Relaxed structures from a DFT study of interstitial H at the Si core of the Frank partial of vacancy type in SiC (P63mc)

They can include metastable forms and reference structures, such as a clean host or a free molecule. Learned potentials proposed many of the starting structures, and made any amorphous part.

The defect in the dipole's cell (C360HSi360, net moment 1 μB), relaxed in r2SCAN:
721
Lattice="15.9459 -19.0004 0.0069 16.0182 19.0004 0.1043 0 0 12.3107" pbc="T T T"
Si 19.475 -8.431 0.048
C 14.195 -6.488 0.048
C 21.255 -8.991 0.053
Si 24.799 -8.037 0.066
C 19.483 -6.542 0.069
Si 15.98 -5.93 0.065
Si 21.237 -5.856 0.072
C 16.027 -4.059 0.097
C 21.256 -3.988 0.092
C 10.707 -3.708 0.064
Si 17.789 -3.437 0.101
Si 12.546 -3.336 0.098
Si 22.991 -3.286 0.074
C 17.862 -1.565 0.132
Si 16.123 -0.934 0.147
Si 21.293 -0.913 0.1
C 8.987 2.865 0.117
C 19.483 3.421 0.136
Si 10.732 3.746 0.15
Si 21.25 3.969 0.128
Si 16.028 4.056 0.141
C 10.688 5.606 0.113
Si 7.118 5.748 0.066
C 21.278 5.835 0.103
C 16.01 5.929 0.116
Si 12.458 6.375 0.115
Si 17.771 6.568 0.108
C 7.128 7.657 0.065
C 12.468 8.254 0.095
C 17.77 8.461 0.088
Si 10.66 8.682 0.086
Si 15.993 9.076 0.089
C 10.664 10.565 0.067
C 12.687 -1.511 0.178
Si 10.977 -0.87 0.229
C 16.112 0.931 0.174
C 21.18 0.908 0.198
Si 14.379 1.55 0.195
Si 19.483 1.552 0.169
C 14.289 3.41 0.154
C 11.039 0.919 0.287
Si 9.219 1.024 0.394
Si 6.355 0.23 1.223
C 4.493 -0.358 1.348
C 7.997 -3.319 1.407
C 2.629 -2.904 1.45
Si 4.458 -2.307 1.421
Si 0.794 0.323 1.434
C 16.787 -16.753 1.476
C 18.621 -14.199 1.522
C 13.238 -14.036 1.508
Si 15.036 -13.487 1.518
Si 20.408 -13.517 1.548
C 15.045 -11.569 1.545
C 9.731 -11.102 1.522
Si 13.288 -10.822 1.538
C 7.946 -8.39 1.503
Si 11.514 -8.148 1.54
C 6.165 -5.677 1.478
Si 7.97 -5.226 1.463
C 25.287 0.532 1.452
Si 27.202 0.529 1.529
C 6.349 2.286 1.48
Si 2.667 2.878 1.473
C 20.404 -11.585 1.574
Si 18.61 -10.994 1.562
C 18.6 -9.094 1.58
C 13.267 -8.93 1.555
C 23.926 -8.743 1.603
Si 16.83 -8.456 1.576
Si 22.122 -8.297 1.596
C 16.844 -6.567 1.6
C 22.125 -6.423 1.609
C 11.519 -6.266 1.556
Si 18.609 -5.935 1.61
Si 13.338 -5.832 1.589
Si 23.872 -5.694 1.604
C 18.642 -4.063 1.635
C 13.395 -3.983 1.633
C 23.86 -3.853 1.605
Si 15.179 -3.418 1.642
Si 20.389 -3.401 1.635
Si 25.535 -3.063 1.603
Si 9.815 -3.012 1.607
C 29.115 -2.938 1.58
H 25.276 -1.612 1.623
Si 23.806 -0.62 1.581
C 30.901 -0.308 1.553
C 27.377 2.525 1.58
Si 29.196 3.028 1.587
Si 8.037 3.308 1.631
Si 23.883 3.783 1.586
C 8.03 5.22 1.617
C 23.933 5.633 1.602
C 18.641 5.929 1.649
Si 25.755 5.999 1.609
Si 9.777 6.098 1.644
Si 20.418 6.497 1.637
C 9.798 7.983 1.627
Si 7.983 8.377 1.606
C 15.124 8.421 1.631
C 20.42 8.383 1.62
Si 23.995 8.719 1.612
Si 13.331 8.939 1.63
Si 18.658 9.072 1.623
C 13.322 10.839 1.61
C 18.644 10.972 1.607
Si 11.514 11.294 1.605
Si 22.203 11.412 1.603
Si 16.861 11.63 1.606
C 11.5 13.21 1.595
C 16.843 13.553 1.588
Si 13.223 14.085 1.589
Si 18.641 14.171 1.58
Si 14.978 16.753 1.565
C 15.272 -1.554 1.686
C 20.474 -1.541 1.666
Si 13.545 -0.915 1.715
Si 18.714 -0.935 1.676
C 13.561 0.927 1.746
C 18.673 0.927 1.718
Si 22.125 1.421 1.732
Si 16.942 1.562 1.713
C 11.676 3.322 1.7
C 22.113 3.3 1.658
C 16.89 3.438 1.683
Si 13.407 3.99 1.689
Si 18.638 4.053 1.674
C 13.371 5.841 1.658
Si 15.126 6.535 1.652
C 9.947 -1.18 1.798
Si 11.823 1.507 1.801
C 8.761 -0.07 2.043
C 7.281 -0.561 2.61
Si 7.18 -2.512 2.901
Si 3.568 0.305 2.921
C 14.05 -16.692 3.017
Si 15.88 -16.097 3.021
Si 8.847 -7.851 3.042
C 8.832 -5.951 3.02
Si 5.313 -4.95 3.01
C 5.346 -3.005 2.97
C 1.722 -0.326 2.962
Si 24.609 1.287 3.034
C 3.589 2.237 3.003
Si 5.405 2.908 3.028
C 15.918 -14.171 3.052
Si 17.716 -13.555 3.065
Si 12.388 -13.296 3.052
C 17.72 -11.635 3.094
C 12.386 -11.383 3.073
Si 15.945 -10.968 3.088
Si 21.266 -10.881 3.121
Si 10.638 -10.57 3.063
C 15.937 -9.073 3.108
C 21.255 -8.991 3.128
C 10.601 -8.679 3.072
Si 14.179 -8.366 3.101
Si 19.475 -8.431 3.125
Si 24.799 -8.038 3.143
C 14.195 -6.488 3.126
C 19.484 -6.542 3.145
C 24.802 -6.163 3.142
Si 15.981 -5.929 3.142
Si 10.66 -5.572 3.094
C 10.707 -3.708 3.142
C 26.504 -3.355 3.144
Si 22.994 -3.293 3.14
Si 28.173 -2.336 3.118
C 23.124 -1.407 3.147
C 28.086 -0.275 3.079
Si 29.975 0.354 3.094
C 24.705 3.108 3.126
Si 26.563 3.33 3.128
C 5.385 4.873 3.08
C 26.607 5.25 3.147
Si 7.118 5.748 3.143
Si 23.077 6.321 3.146
C 7.128 7.657 3.142
C 23.078 8.198 3.15
C 10.664 10.565 3.146
C 21.305 10.842 3.144
C 15.977 10.979 3.148
Si 14.178 11.549 3.146
Si 19.54 11.583 3.142
C 14.15 13.491 3.13
C 19.529 13.504 3.123
Si 15.932 14.186 3.124
C 15.907 16.115 3.106
Si 17.731 16.749 3.091
Si 21.238 -5.857 3.15
Si 26.532 -5.285 3.15
C 16.028 -4.059 3.175
C 21.258 -3.99 3.164
Si 17.79 -3.437 3.18
Si 12.546 -3.336 3.176
C 17.864 -1.565 3.214
Si 16.125 -0.935 3.226
Si 21.317 -0.912 3.229
C 8.987 2.865 3.195
C 14.291 3.41 3.232
C 19.495 3.417 3.212
Si 10.732 3.746 3.228
Si 21.262 3.957 3.198
Si 16.03 4.056 3.219
C 10.688 5.606 3.191
C 21.283 5.828 3.171
C 16.01 5.929 3.194
Si 12.458 6.375 3.192
Si 17.772 6.568 3.185
C 12.469 8.254 3.173
C 17.77 8.46 3.165
Si 10.66 8.682 3.164
Si 21.323 8.95 3.155
Si 15.994 9.076 3.166
C 12.687 -1.511 3.256
Si 10.977 -0.87 3.307
C 16.115 0.929 3.255
C 21.267 0.914 3.306
Si 14.382 1.55 3.275
Si 19.533 1.548 3.257
C 11.038 0.918 3.365
Si 9.219 1.024 3.472
Si 6.354 0.23 4.301
C 4.493 -0.358 4.426
Si 7.97 -5.226 4.541
C 7.997 -3.319 4.484
C 2.629 -2.903 4.528
Si 4.458 -2.307 4.499
Si 0.796 0.323 4.513
C 25.345 0.442 4.543
C 16.788 -16.753 4.554
C 18.621 -14.199 4.6
C 13.24 -14.035 4.586
Si 15.037 -13.486 4.596
Si 20.409 -13.516 4.626
C 15.045 -11.568 4.622
C 9.733 -11.098 4.6
Si 18.61 -10.994 4.64
Si 13.288 -10.822 4.617
C 13.267 -8.93 4.633
C 7.946 -8.389 4.581
Si 11.514 -8.148 4.617
C 11.519 -6.266 4.634
C 6.165 -5.677 4.556
Si 24.234 -1.085 4.644
C 30.905 -0.307 4.634
Si 27.238 0.522 4.615
C 6.349 2.286 4.558
Si 2.668 2.878 4.551
Si 14.979 16.754 4.645
C 20.404 -11.585 4.652
C 18.6 -9.094 4.657
C 23.926 -8.743 4.68
Si 16.831 -8.456 4.654
Si 22.119 -8.302 4.673
C 16.844 -6.567 4.678
C 22.119 -6.433 4.686
Si 18.61 -5.936 4.687
Si 13.338 -5.832 4.667
Si 23.864 -5.704 4.681
C 18.645 -4.064 4.712
C 13.395 -3.983 4.711
C 23.842 -3.881 4.677
Si 15.179 -3.418 4.72
Si 20.394 -3.404 4.714
Si 9.815 -3.012 4.684
Si 25.494 -2.972 4.675
C 29.117 -2.937 4.66
C 27.383 2.523 4.66
Si 29.2 3.029 4.666
Si 8.037 3.308 4.708
C 22.103 3.347 4.747
Si 23.881 3.805 4.679
Si 18.644 4.051 4.75
C 8.029 5.22 4.695
C 23.937 5.649 4.68
C 13.371 5.841 4.735
C 18.643 5.927 4.725
Si 25.758 6.004 4.69
Si 9.777 6.098 4.722
Si 15.126 6.535 4.729
Si 20.42 6.495 4.711
C 9.798 7.983 4.705
Si 7.983 8.377 4.684
C 15.124 8.421 4.709
C 20.421 8.381 4.695
Si 23.995 8.72 4.69
Si 13.331 8.939 4.707
Si 18.658 9.072 4.7
C 13.322 10.839 4.688
C 18.644 10.972 4.684
Si 11.514 11.295 4.686
Si 22.203 11.412 4.68
Si 16.861 11.63 4.683
C 11.503 13.209 4.68
C 16.843 13.553 4.666
Si 13.224 14.086 4.669
Si 18.641 14.171 4.658
C 15.271 -1.555 4.764
C 20.474 -1.547 4.757
Si 13.544 -0.916 4.792
Si 18.719 -0.936 4.758
C 13.561 0.926 4.823
C 18.692 0.927 4.794
Si 16.955 1.561 4.788
C 11.677 3.322 4.778
C 16.896 3.437 4.759
Si 13.408 3.99 4.767
C 9.946 -1.18 4.875
Si 11.823 1.507 4.878
Si 22.2 1.495 4.872
C 8.76 -0.07 5.12
C 7.28 -0.561 5.688
C 5.346 -3.005 6.048
Si 7.18 -2.512 5.978
C 1.723 -0.325 6.041
Si 3.568 0.305 6
Si 24.504 1.265 6
C 14.05 -16.691 6.096
Si 15.88 -16.097 6.1
C 15.918 -14.171 6.13
Si 17.717 -13.555 6.143
Si 12.387 -13.296 6.129
Si 10.639 -10.569 6.142
Si 8.847 -7.851 6.12
C 8.832 -5.951 6.097
Si 5.313 -4.95 6.087
C 3.589 2.238 6.081
Si 5.405 2.908 6.106
C 17.72 -11.635 6.172
C 12.387 -11.383 6.151
Si 15.945 -10.968 6.166
Si 21.266 -10.883 6.199
C 15.937 -9.073 6.186
C 21.254 -8.994 6.207
C 10.601 -8.678 6.15
Si 14.179 -8.366 6.179
Si 19.474 -8.433 6.203
Si 24.799 -8.037 6.221
C 14.195 -6.488 6.203
C 19.482 -6.545 6.223
C 24.8 -6.163 6.219
Si 15.981 -5.93 6.22
Si 21.236 -5.864 6.228
Si 10.66 -5.572 6.172
Si 26.523 -5.263 6.22
C 21.254 -3.998 6.245
C 10.707 -3.708 6.22
Si 22.991 -3.311 6.221
C 26.494 -3.33 6.213
Si 28.168 -2.331 6.196
C 23.16 -1.417 6.204
C 28.094 -0.272 6.162
Si 29.978 0.355 6.176
C 24.708 3.093 6.194
Si 26.553 3.325 6.206
C 5.385 4.873 6.158
C 26.607 5.248 6.224
Si 7.119 5.748 6.221
Si 23.076 6.328 6.225
C 7.129 7.657 6.22
C 23.078 8.202 6.228
C 17.77 8.46 6.242
Si 10.66 8.682 6.242
Si 21.323 8.951 6.232
Si 15.994 9.076 6.244
C 10.664 10.564 6.224
C 21.305 10.843 6.221
C 15.977 10.979 6.226
Si 14.178 11.551 6.224
Si 19.54 11.583 6.22
C 14.151 13.492 6.209
C 19.529 13.504 6.2
Si 15.932 14.186 6.203
C 15.907 16.115 6.185
Si 17.731 16.75 6.17
C 16.028 -4.06 6.253
Si 17.791 -3.438 6.256
Si 12.546 -3.337 6.253
C 17.864 -1.566 6.291
C 12.685 -1.511 6.332
Si 16.125 -0.935 6.303
Si 21.357 -0.909 6.29
C 16.119 0.929 6.328
Si 14.384 1.55 6.35
Si 19.543 1.548 6.338
C 8.986 2.865 6.273
C 14.292 3.41 6.309
C 19.494 3.419 6.292
Si 10.731 3.746 6.305
Si 21.254 3.978 6.282
Si 16.031 4.055 6.295
C 10.688 5.606 6.268
C 21.28 5.842 6.254
C 16.011 5.929 6.27
Si 12.457 6.375 6.27
Si 17.773 6.568 6.262
C 12.468 8.254 6.25
Si 10.976 -0.87 6.384
C 11.037 0.918 6.442
C 21.283 0.918 6.391
Si 9.218 1.024 6.549
Si 6.354 0.23 7.379
C 4.493 -0.358 7.504
C 16.788 -16.753 7.633
C 6.165 -5.677 7.633
Si 7.97 -5.226 7.619
C 7.997 -3.319 7.562
C 2.63 -2.903 7.606
Si 4.458 -2.307 7.577
Si 0.795 0.323 7.592
C 25.28 0.457 7.581
C 6.349 2.286 7.635
Si 2.667 2.878 7.629
C 18.621 -14.199 7.678
C 13.238 -14.037 7.663
Si 15.035 -13.487 7.673
Si 20.408 -13.517 7.704
C 15.045 -11.569 7.7
C 20.404 -11.586 7.73
C 9.733 -11.099 7.677
Si 18.61 -10.995 7.718
Si 13.288 -10.822 7.694
C 18.6 -9.095 7.736
C 13.267 -8.93 7.711
Si 16.831 -8.456 7.732
C 7.946 -8.388 7.659
Si 11.514 -8.147 7.695
C 11.519 -6.266 7.711
Si 13.338 -5.832 7.744
C 29.113 -2.935 7.738
Si 24.227 -1.095 7.722
C 30.903 -0.307 7.714
Si 27.2 0.529 7.677
C 27.374 2.521 7.736
Si 29.194 3.027 7.743
Si 23.881 3.797 7.746
C 16.844 13.553 7.744
Si 13.22 14.088 7.745
Si 18.641 14.171 7.735
Si 14.977 16.754 7.723
C 23.926 -8.743 7.758
Si 22.119 -8.304 7.751
C 16.844 -6.567 7.756
C 22.119 -6.436 7.764
Si 18.61 -5.936 7.765
Si 23.865 -5.706 7.76
C 18.645 -4.064 7.789
C 13.395 -3.983 7.788
C 23.843 -3.887 7.761
Si 15.178 -3.419 7.796
Si 20.395 -3.403 7.789
Si 9.815 -3.012 7.762
Si 25.495 -2.97 7.757
C 15.268 -1.555 7.838
C 20.487 -1.544 7.819
Si 18.725 -0.937 7.829
Si 8.037 3.308 7.786
C 16.893 3.438 7.836
C 22.095 3.355 7.827
Si 13.408 3.99 7.843
Si 18.641 4.052 7.827
C 8.029 5.22 7.772
C 23.936 5.645 7.753
C 13.371 5.842 7.812
C 18.641 5.929 7.803
Si 25.757 6.002 7.765
Si 9.777 6.098 7.799
Si 15.126 6.536 7.806
Si 20.417 6.502 7.79
C 9.798 7.982 7.783
Si 7.983 8.377 7.761
C 15.124 8.422 7.786
C 20.419 8.386 7.774
Si 23.995 8.722 7.768
Si 13.33 8.941 7.785
Si 18.657 9.074 7.777
C 13.32 10.842 7.766
C 18.643 10.973 7.762
Si 11.512 11.301 7.761
Si 22.203 11.412 7.758
Si 16.861 11.631 7.761
C 11.496 13.218 7.752
Si 13.542 -0.915 7.868
C 13.559 0.926 7.897
C 18.689 0.927 7.868
Si 16.952 1.561 7.863
C 11.676 3.322 7.855
C 9.946 -1.18 7.953
Si 11.822 1.507 7.954
Si 22.169 1.506 7.982
C 8.761 -0.07 8.198
C 7.281 -0.561 8.765
C 5.346 -3.005 9.126
Si 7.18 -2.512 9.056
C 1.723 -0.326 9.119
Si 3.568 0.305 9.078
Si 24.472 1.273 9.06
C 14.046 -16.692 9.173
Si 15.877 -16.098 9.177
C 15.917 -14.172 9.207
Si 17.716 -13.555 9.22
Si 12.385 -13.298 9.207
C 17.72 -11.636 9.25
C 12.386 -11.384 9.229
Si 15.944 -10.969 9.244
Si 10.639 -10.57 9.219
C 10.601 -8.678 9.228
Si 8.847 -7.851 9.198
C 8.832 -5.951 9.175
Si 10.66 -5.572 9.25
Si 5.313 -4.95 9.165
C 28.066 -0.27 9.233
C 3.589 2.237 9.159
Si 5.405 2.908 9.183
C 5.385 4.873 9.236
Si 17.731 16.749 9.247
Si 21.266 -10.883 9.277
C 15.937 -9.073 9.264
C 21.254 -8.994 9.285
Si 14.179 -8.366 9.256
Si 19.474 -8.433 9.281
Si 24.799 -8.036 9.3
C 14.195 -6.488 9.281
C 19.481 -6.545 9.301
C 24.799 -6.162 9.301
Si 15.981 -5.93 9.297
Si 21.236 -5.864 9.304
Si 26.521 -5.262 9.297
C 16.027 -4.06 9.33
C 21.252 -3.999 9.321
C 10.707 -3.708 9.297
Si 17.79 -3.438 9.332
Si 12.546 -3.336 9.331
Si 22.988 -3.31 9.299
C 26.49 -3.331 9.297
Si 28.16 -2.33 9.273
C 23.151 -1.415 9.285
Si 29.965 0.355 9.25
C 24.701 3.095 9.267
Si 26.546 3.323 9.282
C 26.604 5.246 9.301
C 10.688 5.606 9.346
Si 7.119 5.748 9.299
C 21.277 5.847 9.332
C 16.01 5.93 9.348
Si 23.075 6.327 9.3
Si 12.458 6.375 9.347
Si 17.771 6.569 9.339
C 7.128 7.657 9.298
C 23.078 8.202 9.305
C 12.468 8.254 9.328
C 17.77 8.461 9.32
Si 10.66 8.682 9.319
Si 21.322 8.951 9.311
Si 15.993 9.076 9.321
C 10.663 10.565 9.3
C 21.305 10.843 9.3
C 15.976 10.98 9.303
Si 14.177 11.551 9.301
Si 19.54 11.583 9.297
C 14.15 13.492 9.285
C 19.529 13.504 9.278
Si 15.932 14.186 9.28
C 15.906 16.115 9.262
C 17.859 -1.567 9.359
C 12.686 -1.511 9.41
Si 16.121 -0.935 9.376
Si 21.347 -0.911 9.361
C 16.109 0.929 9.399
Si 19.52 1.549 9.418
Si 14.378 1.55 9.424
C 8.987 2.865 9.35
C 14.289 3.41 9.386
C 19.488 3.421 9.37
Si 10.732 3.746 9.382
Si 21.247 3.985 9.36
Si 16.029 4.056 9.372
Si 10.976 -0.87 9.462
C 11.038 0.919 9.519
C 21.251 0.915 9.476
Si 9.219 1.024 9.627
Si 6.355 0.23 10.457
C 7.997 -3.319 10.64
C 4.494 -0.358 10.582
C 16.786 -16.753 10.709
C 13.236 -14.038 10.741
C 7.945 -8.39 10.737
C 6.165 -5.677 10.711
Si 7.97 -5.226 10.696
C 2.63 -2.904 10.683
Si 4.458 -2.307 10.654
Si 0.793 0.323 10.668
C 25.253 0.472 10.665
C 6.349 2.286 10.713
Si 2.667 2.878 10.706
C 18.62 -14.199 10.755
Si 15.034 -13.488 10.751
Si 20.408 -13.517 10.782
C 15.044 -11.569 10.778
C 20.404 -11.586 10.808
C 9.732 -11.1 10.755
Si 18.61 -10.995 10.796
Si 13.288 -10.822 10.772
C 18.6 -9.094 10.814
C 13.267 -8.93 10.788
C 23.926 -8.743 10.836
Si 16.83 -8.456 10.809
Si 22.119 -8.301 10.829
Si 11.514 -8.148 10.773
C 16.843 -6.568 10.834
C 22.118 -6.432 10.843
C 11.519 -6.266 10.789
Si 18.608 -5.937 10.843
Si 13.338 -5.832 10.822
Si 23.863 -5.7 10.839
C 23.838 -3.877 10.845
Si 9.815 -3.012 10.84
Si 25.489 -2.964 10.838
C 29.113 -2.935 10.813
Si 24.217 -1.082 10.804
C 30.897 -0.307 10.788
Si 27.184 0.531 10.756
C 27.37 2.52 10.813
Si 29.191 3.026 10.82
Si 23.876 3.8 10.818
C 23.933 5.646 10.829
Si 25.755 6.002 10.842
Si 7.983 8.377 10.839
Si 23.995 8.719 10.846
C 13.322 10.84 10.843
C 18.644 10.973 10.84
Si 11.514 11.296 10.836
Si 22.203 11.412 10.836
Si 16.861 11.63 10.839
C 11.502 13.211 10.824
C 16.843 13.553 10.821
Si 13.222 14.087 10.821
Si 18.641 14.171 10.813
Si 14.976 16.754 10.799
C 18.642 -4.066 10.867
C 13.395 -3.983 10.866
Si 15.179 -3.418 10.874
Si 20.39 -3.408 10.864
C 15.271 -1.554 10.917
C 20.46 -1.553 10.879
Si 13.544 -0.915 10.946
Si 18.706 -0.936 10.899
C 18.656 0.926 10.937
Si 16.933 1.562 10.936
Si 8.037 3.308 10.864
C 11.676 3.322 10.933
C 16.888 3.439 10.914
C 22.09 3.355 10.899
Si 13.407 3.99 10.921
Si 18.636 4.055 10.905
C 8.03 5.22 10.85
C 13.371 5.841 10.89
C 18.64 5.93 10.881
Si 9.777 6.098 10.877
Si 15.126 6.535 10.884
Si 20.417 6.5 10.871
C 9.798 7.983 10.86
C 15.124 8.421 10.864
C 20.42 8.384 10.854
Si 13.331 8.94 10.862
Si 18.657 9.073 10.856
C 9.947 -1.179 11.031
C 13.561 0.927 10.977
Si 11.823 1.507 11.033
Si 22.136 1.506 11.05
C 8.761 -0.069 11.276
C 7.281 -0.561 11.843
Si 7.18 -2.512 12.134
C 14.046 -16.692 12.25
Si 5.314 -4.95 12.243
C 5.346 -3.005 12.203
C 1.722 -0.326 12.195
Si 3.568 0.305 12.154
Si 24.46 1.302 12.157
C 3.589 2.237 12.236
Si 15.878 -16.098 12.254
C 15.917 -14.172 12.285
Si 17.716 -13.555 12.298
Si 12.386 -13.296 12.284
C 17.72 -11.636 12.327
C 12.386 -11.383 12.307
Si 15.944 -10.969 12.321
Si 10.638 -10.571 12.297
C 15.937 -9.073 12.341
C 10.601 -8.679 12.306
Si 14.179 -8.366 12.334
Si 8.847 -7.852 12.275
C 8.832 -5.952 12.253
Si 10.66 -5.572 12.328
Si 28.167 -2.333 12.349
C 28.063 -0.274 12.309
Si 29.966 0.355 12.326
Si 5.405 2.908 12.261
C 24.704 3.113 12.339
C 5.385 4.873 12.313
C 15.906 16.115 12.339
Si 17.73 16.749 12.324
Si 21.266 -10.881 12.355
C 24.801 -6.163 12.376
Si 26.53 -5.283 12.365
C 26.498 -3.349 12.365
C 23.113 -1.396 12.351
Si 26.549 3.326 12.357
C 26.606 5.249 12.378
Si 23.076 6.32 12.38
C 23.078 8.197 12.384
Si 21.323 8.95 12.389
C 21.305 10.842 12.377
C 15.976 10.979 12.381
Si 14.177 11.55 12.378
Si 19.54 11.583 12.375
C 14.15 13.492 12.362
C 19.529 13.504 12.356
Si 15.932 14.186 12.357
